Relaxed structures from a DFT study of Zn at the coincidence interface of Cu(111) with Ta-terminated WC-type TaN(0001)

They can include metastable forms and reference structures, such as a clean host or a free molecule. Learned potentials proposed many of the starting structures, and made any amorphous part.

A slab (Cu84N27Ta36Zn), relaxed in r2SCAN with the first 30 atoms held:
148
Lattice="7.5849 4.3791 0 -7.5849 4.3791 0 0 0 36.35" pbc="T T F"
N 2.486 1.462 13.709
N -0.051 2.927 13.709
N 5.006 2.927 13.709
N -2.579 4.377 13.709
N 2.478 4.377 13.709
N 7.534 4.377 13.709
N -0.042 5.842 13.709
N 5.014 5.842 13.709
N 2.478 7.306 13.709
Ta -0.865 1.463 15.178
Ta -3.431 2.9 15.178
Ta 1.625 2.899 15.178
Ta -5.961 4.404 15.178
Ta -0.904 4.404 15.178
Ta 4.153 4.404 15.178
Ta -3.393 5.842 15.178
Ta 1.663 5.842 15.178
Ta -0.903 7.279 15.178
Cu -1.906 1.466 17.493
Cu 0.795 1.462 17.453
Cu -5.442 3.501 17.493
Cu -0.385 3.501 17.493
Cu 4.671 3.501 17.493
Cu -2.908 3.8 17.493
Cu 2.148 3.8 17.493
Cu -4.435 5.845 17.493
Cu -1.733 5.841 17.453
Cu 0.622 5.845 17.493
Cu 3.323 5.841 17.453
Cu -0.38 8.179 17.493
Zn -4.263 4.384 4.451
Ta -0.893 1.458 6.504
Ta -3.4 2.89 6.493
Ta 1.632 2.932 6.492
Ta -5.985 4.382 6.493
Ta -0.879 4.382 6.492
Ta 4.171 4.382 6.504
Ta 1.632 5.831 6.492
Ta -3.4 5.874 6.493
Ta -0.893 7.306 6.504
N 2.477 1.468 7.96
N -0.048 2.923 7.966
N 5.014 2.932 7.974
N -2.57 4.382 7.96
N 2.48 4.382 7.966
N 7.526 4.382 7.974
N -0.048 5.842 7.967
N 5.014 5.832 7.973
N 2.477 7.296 7.96
Ta -0.89 1.463 9.391
Ta -3.42 2.924 9.383
Ta 1.638 2.921 9.386
Ta -5.944 4.382 9.383
Ta -0.891 4.382 9.386
Ta 4.165 4.382 9.391
Ta -3.42 5.839 9.383
Ta 1.638 5.842 9.386
Ta -0.89 7.3 9.391
N 2.481 1.462 10.835
N -0.047 2.923 10.837
N 5.008 2.921 10.837
N -2.577 4.382 10.835
N 2.48 4.381 10.837
N 7.538 4.381 10.837
N -0.047 5.841 10.837
N 5.008 5.843 10.837
N 2.481 7.302 10.835
Ta -0.891 1.462 12.285
Ta -3.419 2.922 12.283
Ta 1.638 2.922 12.284
Ta -5.947 4.381 12.283
Ta -0.89 4.381 12.284
Ta 4.166 4.381 12.285
Ta -3.419 5.841 12.283
Ta 1.637 5.841 12.284
Ta -0.89 7.301 12.285
Cu -0.493 0.764 19.571
Cu -4.231 2.909 19.572
Cu -1.742 2.916 19.564
Cu 0.826 2.91 19.572
Cu 3.314 2.916 19.564
Cu -5.559 5.075 19.571
Cu -3.021 5.143 19.571
Cu -0.503 5.075 19.571
Cu 2.035 5.143 19.571
Cu 4.554 5.075 19.571
Cu -1.703 7.289 19.572
Cu 0.786 7.296 19.564
Cu -3.01 2.174 21.638
Cu -0.483 2.188 21.638
Cu 2.047 2.174 21.638
Cu -6.815 4.369 21.638
Cu -4.279 4.371 21.633
Cu -1.759 4.369 21.638
Cu 0.777 4.371 21.634
Cu 3.298 4.369 21.638
Cu 5.834 4.371 21.633
Cu -3.011 6.567 21.638
Cu -0.481 6.553 21.638
Cu 2.046 6.567 21.638
Cu -1.756 1.446 23.702
Cu 0.771 1.446 23.701
Cu -5.55 3.637 23.703
Cu -3.022 3.635 23.703
Cu -0.493 3.637 23.703
Cu 2.034 3.635 23.703
Cu 4.564 3.637 23.703
Cu -4.284 5.825 23.702
Cu -1.757 5.825 23.701
Cu 0.773 5.825 23.702
Cu 3.3 5.825 23.701
Cu -0.494 8.014 23.703
Cu -0.497 0.713 25.767
Cu -4.289 2.903 25.768
Cu -1.761 2.902 25.767
Cu 0.767 2.903 25.768
Cu 3.295 2.902 25.767
Cu -5.554 5.093 25.768
Cu -3.025 5.092 25.767
Cu -0.497 5.093 25.768
Cu 2.032 5.092 25.767
Cu 4.559 5.093 25.768
Cu -1.761 7.282 25.768
Cu 0.767 7.282 25.767
Cu -3.026 2.172 27.827
Cu -0.497 2.172 27.827
Cu 2.03 2.172 27.827
Cu -6.818 4.361 27.827
Cu -4.29 4.362 27.826
Cu -1.762 4.361 27.827
Cu 0.766 4.362 27.826
Cu 3.295 4.361 27.827
Cu 5.823 4.362 27.826
Cu -3.026 6.551 27.827
Cu -0.498 6.551 27.827
Cu 2.031 6.551 27.827
Cu -1.765 1.44 29.868
Cu 0.764 1.439 29.869
Cu -5.557 3.629 29.868
Cu -3.029 3.629 29.868
Cu -0.5 3.629 29.868
Cu 2.027 3.629 29.868
Cu 4.556 3.629 29.868
Cu -4.293 5.819 29.868
Cu -1.765 5.818 29.869
Cu 0.764 5.819 29.868
Cu 3.292 5.818 29.869
Cu -0.501 8.008 29.868

A slab (Cu84N27Ta36Zn), relaxed in r2SCAN with the first 30 atoms held:
148
Lattice="7.5849 4.3791 0 -7.5849 4.3791 0 0 0 36.35" pbc="T T F"
N 2.486 1.462 13.709
N -0.051 2.927 13.709
N 5.006 2.927 13.709
N -2.579 4.377 13.709
N 2.478 4.377 13.709
N 7.534 4.377 13.709
N -0.042 5.842 13.709
N 5.014 5.842 13.709
N 2.478 7.306 13.709
Ta -0.865 1.463 15.178
Ta -3.431 2.9 15.178
Ta 1.625 2.899 15.178
Ta -5.961 4.404 15.178
Ta -0.904 4.404 15.178
Ta 4.153 4.404 15.178
Ta -3.393 5.842 15.178
Ta 1.663 5.842 15.178
Ta -0.903 7.279 15.178
Cu -1.906 1.466 17.493
Cu 0.795 1.462 17.453
Cu -5.442 3.501 17.493
Cu -0.385 3.501 17.493
Cu 4.671 3.501 17.493
Cu -2.908 3.8 17.493
Cu 2.148 3.8 17.493
Cu -4.435 5.845 17.493
Cu -1.733 5.841 17.453
Cu 0.622 5.845 17.493
Cu 3.323 5.841 17.453
Cu -0.38 8.179 17.493
Zn 0.793 7.305 4.451
Ta -0.897 1.473 6.492
Ta -3.407 2.922 6.492
Ta 1.643 2.923 6.504
Ta -5.928 4.415 6.493
Ta -0.897 4.372 6.492
Ta 4.163 4.378 6.504
Ta -3.421 5.846 6.504
Ta 1.656 5.809 6.492
Ta -0.929 7.302 6.493
N 2.486 1.472 7.974
N -0.048 2.923 7.966
N 4.998 2.923 7.974
N -2.576 4.382 7.967
N 2.486 4.373 7.973
N 7.534 4.388 7.96
N -0.051 5.837 7.96
N 5.009 5.842 7.966
N 2.486 7.302 7.96
Ta -0.89 1.462 9.386
Ta -3.42 2.922 9.386
Ta 1.637 2.922 9.391
Ta -5.948 4.379 9.383
Ta -0.89 4.383 9.386
Ta 4.166 4.383 9.391
Ta -3.418 5.841 9.391
Ta 1.636 5.844 9.383
Ta -0.888 7.301 9.383
N 2.48 1.461 10.837
N -0.049 2.922 10.837
N 5.01 2.922 10.837
N -2.576 4.381 10.837
N 2.48 4.383 10.837
N 7.537 4.381 10.835
N -0.047 5.842 10.835
N 5.009 5.842 10.837
N 2.48 7.301 10.835
Ta -0.891 1.462 12.284
Ta -3.419 2.922 12.284
Ta 1.638 2.922 12.285
Ta -5.947 4.381 12.283
Ta -0.89 4.381 12.284
Ta 4.166 4.381 12.285
Ta -3.419 5.841 12.285
Ta 1.637 5.841 12.283
Ta -0.89 7.301 12.283
Cu -0.482 0.771 19.571
Cu -4.22 2.916 19.571
Cu -1.731 2.923 19.564
Cu 0.837 2.916 19.571
Cu 3.325 2.923 19.564
Cu -5.548 5.081 19.572
Cu -3.01 5.15 19.571
Cu -0.492 5.081 19.572
Cu 2.047 5.15 19.571
Cu 4.565 5.081 19.571
Cu -1.692 7.296 19.571
Cu 0.797 7.302 19.564
Cu -2.991 2.186 21.637
Cu -0.463 2.2 21.637
Cu 2.066 2.187 21.637
Cu -6.796 4.38 21.638
Cu -4.26 4.383 21.633
Cu -1.74 4.381 21.638
Cu 0.797 4.383 21.633
Cu 3.317 4.38 21.638
Cu 5.853 4.383 21.633
Cu -2.992 6.579 21.637
Cu -0.462 6.566 21.637
Cu 2.065 6.579 21.637
Cu -1.729 1.463 23.701
Cu 0.798 1.463 23.7
Cu -5.523 3.654 23.702
Cu -2.996 3.652 23.702
Cu -0.466 3.654 23.702
Cu 2.061 3.652 23.702
Cu 4.59 3.654 23.702
Cu -4.257 5.842 23.701
Cu -1.731 5.842 23.7
Cu 0.799 5.842 23.701
Cu 3.326 5.842 23.7
Cu -0.468 8.031 23.702
Cu -0.464 0.734 25.767
Cu -4.257 2.924 25.767
Cu -1.729 2.924 25.766
Cu 0.799 2.924 25.767
Cu 3.328 2.924 25.766
Cu -5.521 5.114 25.767
Cu -2.993 5.114 25.767
Cu -0.465 5.114 25.767
Cu 2.064 5.114 25.767
Cu 4.592 5.114 25.767
Cu -1.729 7.303 25.767
Cu 0.8 7.303 25.766
Cu -2.99 2.196 27.826
Cu -0.461 2.196 27.826
Cu 2.067 2.196 27.826
Cu -6.782 4.385 27.826
Cu -4.254 4.386 27.825
Cu -1.725 4.385 27.826
Cu 0.803 4.386 27.825
Cu 3.331 4.385 27.826
Cu 5.859 4.386 27.826
Cu -2.989 6.575 27.826
Cu -0.461 6.575 27.826
Cu 2.068 6.575 27.826
Cu -1.726 1.466 29.867
Cu 0.803 1.466 29.868
Cu -5.518 3.655 29.867
Cu -2.99 3.655 29.867
Cu -0.462 3.655 29.867
Cu 2.066 3.655 29.867
Cu 4.595 3.655 29.867
Cu -4.254 5.845 29.867
Cu -1.726 5.845 29.868
Cu 0.802 5.845 29.867
Cu 3.331 5.845 29.868
Cu -0.462 8.035 29.867

A slab (Cu84N27Ta36Zn), relaxed in r2SCAN with the first 30 atoms held:
148
Lattice="7.5849 4.3791 0 -7.5849 4.3791 0 0 0 36.35" pbc="T T F"
N 2.486 1.462 13.709
N -0.051 2.927 13.709
N 5.006 2.927 13.709
N -2.579 4.377 13.709
N 2.478 4.377 13.709
N 7.534 4.377 13.709
N -0.042 5.842 13.709
N 5.014 5.842 13.709
N 2.478 7.306 13.709
Ta -0.865 1.463 15.178
Ta -3.431 2.9 15.178
Ta 1.625 2.899 15.178
Ta -5.961 4.404 15.178
Ta -0.904 4.404 15.178
Ta 4.153 4.404 15.178
Ta -3.393 5.842 15.178
Ta 1.663 5.842 15.178
Ta -0.903 7.279 15.178
Cu -1.906 1.466 17.493
Cu 0.795 1.462 17.453
Cu -5.442 3.501 17.493
Cu -0.385 3.501 17.493
Cu 4.671 3.501 17.493
Cu -2.908 3.8 17.493
Cu 2.148 3.8 17.493
Cu -4.435 5.845 17.493
Cu -1.733 5.841 17.453
Cu 0.622 5.845 17.493
Cu 3.323 5.841 17.453
Cu -0.38 8.179 17.493
Zn 0.794 1.464 4.451
Ta -0.928 1.463 6.493
Ta -3.421 2.918 6.504
Ta 1.657 2.955 6.493
Ta -5.928 4.349 6.493
Ta -0.897 4.392 6.492
Ta 4.164 4.386 6.504
Ta -3.407 5.842 6.492
Ta 1.643 5.842 6.504
Ta -0.896 7.291 6.492
N 2.487 1.463 7.96
N -0.051 2.928 7.96
N 5.009 2.922 7.967
N -2.576 4.382 7.966
N 2.486 4.391 7.974
N 7.534 4.377 7.96
N -0.048 5.842 7.966
N 4.998 5.842 7.974
N 2.486 7.292 7.974
Ta -0.888 1.462 9.383
Ta -3.418 2.923 9.391
Ta 1.637 2.92 9.383
Ta -5.948 4.384 9.383
Ta -0.89 4.381 9.386
Ta 4.167 4.381 9.391
Ta -3.42 5.841 9.386
Ta 1.637 5.841 9.391
Ta -0.89 7.302 9.386
N 2.48 1.462 10.835
N -0.048 2.922 10.835
N 5.009 2.921 10.837
N -2.576 4.382 10.837
N 2.48 4.38 10.837
N 7.537 4.382 10.835
N -0.048 5.841 10.837
N 5.01 5.842 10.837
N 2.48 7.302 10.837
Ta -0.891 1.462 12.283
Ta -3.418 2.922 12.285
Ta 1.638 2.922 12.283
Ta -5.947 4.381 12.283
Ta -0.89 4.381 12.284
Ta 4.167 4.381 12.285
Ta -3.419 5.841 12.284
Ta 1.637 5.841 12.285
Ta -0.89 7.301 12.284
Cu -0.48 0.776 19.57
Cu -4.218 2.922 19.571
Cu -1.729 2.928 19.564
Cu 0.839 2.922 19.571
Cu 3.327 2.928 19.564
Cu -5.547 5.087 19.572
Cu -0.49 5.087 19.572
Cu 4.567 5.087 19.572
Cu -3.008 5.155 19.57
Cu 2.049 5.155 19.571
Cu -1.69 7.301 19.571
Cu 0.799 7.307 19.564
Cu -2.987 2.196 21.637
Cu -0.46 2.21 21.637
Cu 2.07 2.196 21.637
Cu -6.793 4.39 21.638
Cu -4.256 4.393 21.633
Cu -1.736 4.39 21.638
Cu 0.8 4.393 21.633
Cu 3.321 4.39 21.638
Cu 5.857 4.393 21.633
Cu -2.988 6.589 21.637
Cu -0.459 6.576 21.637
Cu 2.069 6.589 21.637
Cu -1.724 1.477 23.701
Cu 0.803 1.477 23.7
Cu -5.518 3.668 23.702
Cu -2.991 3.666 23.702
Cu -0.461 3.668 23.702
Cu 2.066 3.666 23.702
Cu 4.595 3.668 23.702
Cu -4.252 5.856 23.701
Cu -1.725 5.856 23.7
Cu 0.805 5.856 23.701
Cu 3.331 5.856 23.7
Cu -0.462 8.045 23.702
Cu -0.458 0.752 25.767
Cu -4.251 2.941 25.767
Cu -1.722 2.941 25.766
Cu 0.806 2.941 25.767
Cu 3.335 2.941 25.766
Cu -5.515 5.131 25.767
Cu -2.986 5.131 25.767
Cu -0.458 5.131 25.767
Cu 2.071 5.131 25.767
Cu 4.598 5.131 25.767
Cu -1.722 7.32 25.767
Cu 0.806 7.32 25.766
Cu -2.982 2.216 27.826
Cu -0.453 2.216 27.826
Cu 2.075 2.216 27.826
Cu -6.774 4.405 27.826
Cu -4.246 4.406 27.825
Cu -1.717 4.405 27.826
Cu 0.811 4.406 27.825
Cu 3.339 4.405 27.826
Cu 5.867 4.406 27.825
Cu -2.981 6.595 27.826
Cu -0.454 6.595 27.826
Cu 2.075 6.595 27.826
Cu -1.718 1.487 29.867
Cu 0.811 1.487 29.868
Cu -5.51 3.677 29.867
Cu -2.982 3.677 29.867
Cu -0.453 3.677 29.867
Cu 2.074 3.677 29.867
Cu 4.603 3.677 29.867
Cu -4.246 5.866 29.867
Cu -1.718 5.866 29.868
Cu 0.811 5.866 29.867
Cu 3.339 5.866 29.868
Cu -0.454 8.056 29.867

A slab (Cu83N27Ta36Zn), relaxed in r2SCAN with the first 30 atoms held:
147
Lattice="7.5849 4.3791 0 -7.5849 4.3791 0 0 0 36.35" pbc="T T F"
N 2.486 1.462 13.709
N -0.051 2.927 13.709
N 5.006 2.927 13.709
N -2.579 4.377 13.709
N 2.478 4.377 13.709
N 7.534 4.377 13.709
N -0.042 5.842 13.709
N 5.014 5.842 13.709
N 2.478 7.306 13.709
Ta -0.865 1.463 15.178
Ta -3.431 2.9 15.178
Ta 1.625 2.899 15.178
Ta -5.961 4.404 15.178
Ta -0.904 4.404 15.178
Ta 4.153 4.404 15.178
Ta -3.393 5.842 15.178
Ta 1.663 5.842 15.178
Ta -0.903 7.279 15.178
Cu -1.906 1.466 17.493
Cu 0.795 1.462 17.453
Cu -5.442 3.501 17.493
Cu -0.385 3.501 17.493
Cu 4.671 3.501 17.493
Cu -2.908 3.8 17.493
Cu 2.148 3.8 17.493
Cu -4.435 5.845 17.493
Cu -1.733 5.841 17.453
Cu 0.622 5.845 17.493
Cu 3.323 5.841 17.453
Cu -0.38 8.179 17.493
Ta -0.891 1.462 6.5
Ta -3.419 2.922 6.5
Ta 1.638 2.922 6.5
Ta -5.947 4.382 6.5
Ta -0.891 4.382 6.5
Ta 4.166 4.382 6.5
Ta -3.419 5.841 6.5
Ta 1.638 5.841 6.5
Ta -0.89 7.301 6.5
N 2.481 1.462 7.971
N -0.048 2.922 7.971
N 5.009 2.922 7.971
N -2.576 4.382 7.971
N 2.48 4.382 7.971
N 7.537 4.382 7.971
N -0.048 5.841 7.971
N 5.009 5.841 7.971
N 2.48 7.301 7.971
Ta -0.891 1.462 9.386
Ta -3.419 2.922 9.386
Ta 1.638 2.922 9.386
Ta -5.947 4.382 9.386
Ta -0.89 4.382 9.386
Ta 4.166 4.381 9.386
Ta -3.419 5.841 9.386
Ta 1.638 5.841 9.386
Ta -0.89 7.301 9.386
N 2.481 1.462 10.837
N -0.048 2.922 10.837
N 5.009 2.922 10.837
N -2.576 4.381 10.837
N 2.48 4.381 10.837
N 7.537 4.381 10.837
N -0.047 5.841 10.837
N 5.009 5.841 10.837
N 2.481 7.301 10.837
Ta -0.891 1.462 12.284
Ta -3.419 2.922 12.284
Ta 1.638 2.922 12.284
Ta -5.947 4.381 12.284
Ta -0.89 4.381 12.284
Ta 4.166 4.381 12.284
Ta -3.419 5.841 12.284
Ta 1.638 5.841 12.284
Ta -0.89 7.301 12.284
Cu -0.481 0.771 19.571
Cu -4.219 2.918 19.571
Cu -1.731 2.923 19.563
Cu 0.837 2.917 19.571
Cu 3.326 2.923 19.563
Cu -5.548 5.082 19.572
Cu -0.492 5.082 19.571
Cu 4.565 5.081 19.571
Cu -3.01 5.151 19.57
Cu 2.047 5.151 19.57
Cu -1.691 7.297 19.571
Cu 0.797 7.303 19.563
Cu -2.99 2.187 21.636
Cu -0.463 2.201 21.636
Cu 2.067 2.188 21.637
Cu -6.795 4.382 21.637
Cu -4.259 4.385 21.631
Cu -1.739 4.381 21.636
Cu 0.798 4.384 21.631
Cu 3.317 4.381 21.637
Cu 5.854 4.384 21.631
Cu -2.991 6.58 21.635
Cu -0.462 6.567 21.636
Cu 2.066 6.58 21.635
Cu -1.727 1.464 23.701
Cu 0.799 1.465 23.7
Cu -5.522 3.656 23.702
Cu -2.995 3.654 23.699
Cu -0.465 3.656 23.702
Cu 2.062 3.654 23.702
Cu 4.592 3.656 23.699
Cu -4.256 5.844 23.701
Cu -1.729 5.844 23.698
Cu 0.801 5.843 23.698
Cu 3.328 5.844 23.698
Cu -0.466 8.033 23.701
Cu -0.465 0.735 25.766
Cu -4.258 2.924 25.765
Cu -1.732 2.926 25.763
Cu 0.799 2.925 25.767
Cu 3.33 2.926 25.763
Cu -5.522 5.114 25.766
Cu -2.993 5.115 25.765
Cu -0.466 5.115 25.765
Cu 2.064 5.115 25.765
Cu 4.591 5.115 25.765
Cu -1.729 7.303 25.765
Cu 0.799 7.301 25.763
Cu -2.988 2.198 27.825
Cu -0.46 2.198 27.823
Cu 2.068 2.198 27.823
Cu -6.78 4.387 27.823
Cu -4.252 4.388 27.822
Cu -1.724 4.387 27.825
Cu 0.804 4.388 27.822
Cu 3.333 4.387 27.825
Cu 5.861 4.388 27.822
Cu -2.988 6.577 27.825
Cu -0.46 6.577 27.825
Cu 2.068 6.577 27.825
Cu -1.733 1.468 29.869
Cu -5.511 3.65 29.869
Cu -2.988 3.658 29.864
Cu -0.463 3.666 29.869
Cu 2.073 3.666 29.869
Cu 4.597 3.658 29.865
Cu -4.243 5.847 29.869
Cu -1.723 5.847 29.867
Cu 0.805 5.848 29.864
Cu 3.333 5.847 29.867
Cu -0.465 8.029 29.869
Zn 0.805 1.468 30.011

A slab (Cu83N27Ta36Zn), relaxed in r2SCAN with the first 30 atoms held:
147
Lattice="7.5849 4.3791 0 -7.5849 4.3791 0 0 0 36.35" pbc="T T F"
N 2.486 1.462 13.709
N -0.051 2.927 13.709
N 5.006 2.927 13.709
N -2.579 4.377 13.709
N 2.478 4.377 13.709
N 7.534 4.377 13.709
N -0.042 5.842 13.709
N 5.014 5.842 13.709
N 2.478 7.306 13.709
Ta -0.865 1.463 15.178
Ta -3.431 2.9 15.178
Ta 1.625 2.899 15.178
Ta -5.961 4.404 15.178
Ta -0.904 4.404 15.178
Ta 4.153 4.404 15.178
Ta -3.393 5.842 15.178
Ta 1.663 5.842 15.178
Ta -0.903 7.279 15.178
Cu -1.906 1.466 17.493
Cu 0.795 1.462 17.453
Cu -5.442 3.501 17.493
Cu -0.385 3.501 17.493
Cu 4.671 3.501 17.493
Cu -2.908 3.8 17.493
Cu 2.148 3.8 17.493
Cu -4.435 5.845 17.493
Cu -1.733 5.841 17.453
Cu 0.622 5.845 17.493
Cu 3.323 5.841 17.453
Cu -0.38 8.179 17.493
Zn 0.794 1.464 4.45
Ta -0.929 1.462 6.493
Ta -3.422 2.918 6.504
Ta 1.657 2.955 6.493
Ta -5.928 4.349 6.492
Ta -0.896 4.392 6.492
Ta 4.164 4.386 6.504
Ta -3.407 5.841 6.492
Ta 1.643 5.842 6.504
Ta -0.896 7.291 6.492
N 2.487 1.462 7.96
N -0.051 2.928 7.96
N 5.009 2.922 7.966
N -2.576 4.382 7.966
N 2.486 4.391 7.973
N 7.534 4.376 7.96
N -0.048 5.841 7.966
N 4.998 5.841 7.973
N 2.486 7.292 7.973
Ta -0.888 1.462 9.383
Ta -3.418 2.923 9.391
Ta 1.637 2.919 9.383
Ta -5.948 4.384 9.383
Ta -0.89 4.381 9.386
Ta 4.167 4.381 9.391
Ta -3.42 5.841 9.386
Ta 1.637 5.841 9.391
Ta -0.89 7.302 9.386
N 2.48 1.462 10.835
N -0.047 2.921 10.835
N 5.009 2.921 10.837
N -2.576 4.382 10.837
N 2.48 4.38 10.837
N 7.537 4.382 10.835
N -0.048 5.841 10.837
N 5.01 5.841 10.837
N 2.48 7.302 10.837
Ta -0.891 1.462 12.283
Ta -3.418 2.922 12.285
Ta 1.638 2.922 12.283
Ta -5.947 4.381 12.283
Ta -0.89 4.381 12.284
Ta 4.167 4.381 12.285
Ta -3.419 5.841 12.284
Ta 1.637 5.841 12.285
Ta -0.89 7.301 12.284
Cu -0.486 0.768 19.572
Cu -4.223 2.913 19.57
Cu -1.735 2.92 19.564
Cu 0.833 2.914 19.572
Cu 3.321 2.92 19.565
Cu -5.552 5.078 19.572
Cu -3.014 5.146 19.57
Cu -0.495 5.079 19.571
Cu 2.042 5.147 19.571
Cu 4.561 5.078 19.571
Cu -1.696 7.292 19.571
Cu 0.793 7.3 19.564
Cu -2.996 2.181 21.637
Cu -0.469 2.195 21.64
Cu 2.059 2.181 21.64
Cu -6.802 4.377 21.64
Cu -4.266 4.378 21.634
Cu -1.744 4.376 21.637
Cu 0.79 4.379 21.634
Cu 3.309 4.376 21.637
Cu 5.846 4.378 21.633
Cu -2.999 6.573 21.636
Cu -0.469 6.562 21.637
Cu 2.059 6.576 21.637
Cu -1.737 1.454 23.703
Cu 0.789 1.457 23.708
Cu -5.531 3.65 23.705
Cu -3.002 3.644 23.699
Cu -0.473 3.648 23.705
Cu 2.05 3.646 23.704
Cu 4.578 3.646 23.699
Cu -4.268 5.834 23.703
Cu -1.74 5.836 23.698
Cu 0.79 5.839 23.698
Cu 3.317 5.836 23.698
Cu -0.478 8.027 23.704
Cu -0.472 0.729 25.777
Cu -4.264 2.919 25.763
Cu -1.732 2.913 25.766
Cu 0.79 2.915 25.778
Cu 3.312 2.913 25.767
Cu -5.533 5.108 25.777
Cu -3.001 5.103 25.762
Cu -0.472 5.109 25.763
Cu 2.051 5.11 25.762
Cu 4.581 5.103 25.762
Cu -1.743 7.297 25.763
Cu 0.789 7.304 25.766
Cu -3 2.188 27.812
Cu -4.275 4.382 27.822
Cu -1.738 4.373 27.812
Cu 0.789 4.368 27.822
Cu 3.317 4.373 27.812
Cu 5.855 4.382 27.822
Cu -3.005 6.567 27.813
Cu -0.473 6.569 27.813
Cu 2.051 6.568 27.813
Cu -0.454 2.176 27.863
Cu 2.034 2.176 27.861
Cu -6.795 4.4 27.862
Cu -1.764 1.455 29.834
Cu -5.519 3.626 29.835
Cu -0.487 3.668 29.835
Cu 2.062 3.668 29.833
Cu -4.245 5.833 29.834
Cu -0.489 8.005 29.834
Cu -3.002 3.644 29.861
Cu 4.578 3.644 29.86
Cu -1.741 5.835 29.868
Cu 0.788 5.839 29.861
Cu 3.316 5.835 29.868

A slab (Cu83N27Ta36Zn), relaxed in r2SCAN with the first 30 atoms held:
147
Lattice="7.5849 4.3791 0 -7.5849 4.3791 0 0 0 36.35" pbc="T T F"
N 2.486 1.462 13.709
N -0.051 2.927 13.709
N 5.006 2.927 13.709
N -2.579 4.377 13.709
N 2.478 4.377 13.709
N 7.534 4.377 13.709
N -0.042 5.842 13.709
N 5.014 5.842 13.709
N 2.478 7.306 13.709
Ta -0.865 1.463 15.178
Ta -3.431 2.9 15.178
Ta 1.625 2.899 15.178
Ta -5.961 4.404 15.178
Ta -0.904 4.404 15.178
Ta 4.153 4.404 15.178
Ta -3.393 5.842 15.178
Ta 1.663 5.842 15.178
Ta -0.903 7.279 15.178
Cu -1.906 1.466 17.493
Cu 0.795 1.462 17.453
Cu -5.442 3.501 17.493
Cu -0.385 3.501 17.493
Cu 4.671 3.501 17.493
Cu -2.908 3.8 17.493
Cu 2.148 3.8 17.493
Cu -4.435 5.845 17.493
Cu -1.733 5.841 17.453
Cu 0.622 5.845 17.493
Cu 3.323 5.841 17.453
Cu -0.38 8.179 17.493
Ta -0.89 1.462 6.5
Ta -3.419 2.922 6.5
Ta 1.638 2.922 6.5
Ta -5.947 4.382 6.5
Ta -0.89 4.382 6.5
Ta 4.166 4.382 6.5
Ta -3.419 5.841 6.5
Ta 1.638 5.841 6.5
Ta -0.89 7.301 6.5
N 2.481 1.462 7.971
N -0.048 2.922 7.971
N 5.009 2.922 7.971
N -2.576 4.382 7.971
N 2.48 4.382 7.971
N 7.537 4.382 7.971
N -0.048 5.842 7.971
N 5.009 5.842 7.971
N 2.48 7.301 7.971
Ta -0.891 1.462 9.386
Ta -3.419 2.922 9.386
Ta 1.638 2.922 9.386
Ta -5.947 4.382 9.386
Ta -0.89 4.382 9.386
Ta 4.166 4.382 9.386
Ta -3.419 5.841 9.386
Ta 1.638 5.841 9.386
Ta -0.89 7.301 9.386
N 2.481 1.462 10.837
N -0.048 2.922 10.837
N 5.009 2.922 10.837
N -2.576 4.382 10.837
N 2.48 4.381 10.837
N 7.537 4.381 10.837
N -0.047 5.842 10.837
N 5.009 5.841 10.837
N 2.48 7.301 10.837
Ta -0.891 1.462 12.284
Ta -3.419 2.922 12.284
Ta 1.638 2.922 12.284
Ta -5.947 4.381 12.284
Ta -0.89 4.381 12.284
Ta 4.166 4.381 12.284
Ta -3.419 5.841 12.284
Ta 1.638 5.841 12.284
Ta -0.89 7.301 12.284
Cu -0.478 0.773 19.571
Cu -4.216 2.919 19.57
Cu -1.728 2.925 19.563
Cu 0.84 2.918 19.571
Cu 3.328 2.925 19.564
Cu -5.545 5.083 19.572
Cu -0.488 5.083 19.572
Cu 4.568 5.083 19.572
Cu -3.006 5.152 19.57
Cu 2.05 5.152 19.571
Cu -1.688 7.298 19.571
Cu 0.8 7.304 19.564
Cu -2.984 2.19 21.637
Cu -0.458 2.204 21.636
Cu 2.073 2.19 21.637
Cu -6.789 4.384 21.637
Cu -4.253 4.387 21.631
Cu -1.733 4.384 21.637
Cu 0.804 4.387 21.633
Cu 3.324 4.383 21.637
Cu 5.86 4.387 21.632
Cu -2.985 6.583 21.636
Cu -0.454 6.57 21.636
Cu 2.072 6.583 21.636
Cu -1.721 1.468 23.701
Cu 0.805 1.47 23.698
Cu -5.513 3.66 23.701
Cu -2.987 3.657 23.701
Cu -0.458 3.66 23.703
Cu 2.07 3.656 23.703
Cu 4.6 3.658 23.703
Cu -4.248 5.847 23.7
Cu -1.718 5.849 23.698
Cu 0.811 5.847 23.702
Cu 3.336 5.844 23.698
Cu -0.457 8.038 23.703
Cu -0.457 0.741 25.769
Cu -4.247 2.92 25.761
Cu -1.719 2.928 25.768
Cu 0.806 2.93 25.769
Cu 3.337 2.929 25.768
Cu -5.519 5.123 25.761
Cu -2.975 5.123 25.76
Cu -0.452 5.12 25.769
Cu 2.074 5.115 25.769
Cu 4.602 5.115 25.769
Cu -1.716 7.309 25.769
Cu 0.809 7.307 25.768
Cu -2.97 2.192 27.834
Cu -0.447 2.201 27.834
Cu 2.074 2.213 27.834
Cu -6.782 4.391 27.834
Zn -4.241 4.392 27.837
Cu -1.7 4.391 27.834
Cu 0.816 4.392 27.831
Cu 3.344 4.393 27.833
Cu 5.872 4.392 27.831
Cu -2.97 6.592 27.834
Cu -0.449 6.581 27.833
Cu 2.074 6.57 27.834
Cu -1.707 1.471 29.877
Cu 0.819 1.472 29.881
Cu -5.509 3.659 29.899
Cu -2.97 3.659 29.899
Cu -0.443 3.66 29.877
Cu 2.081 3.667 29.877
Cu 4.61 3.666 29.877
Cu -4.239 5.859 29.899
Cu -1.713 5.851 29.88
Cu 0.814 5.85 29.877
Cu 3.346 5.854 29.881
Cu -0.451 8.04 29.877
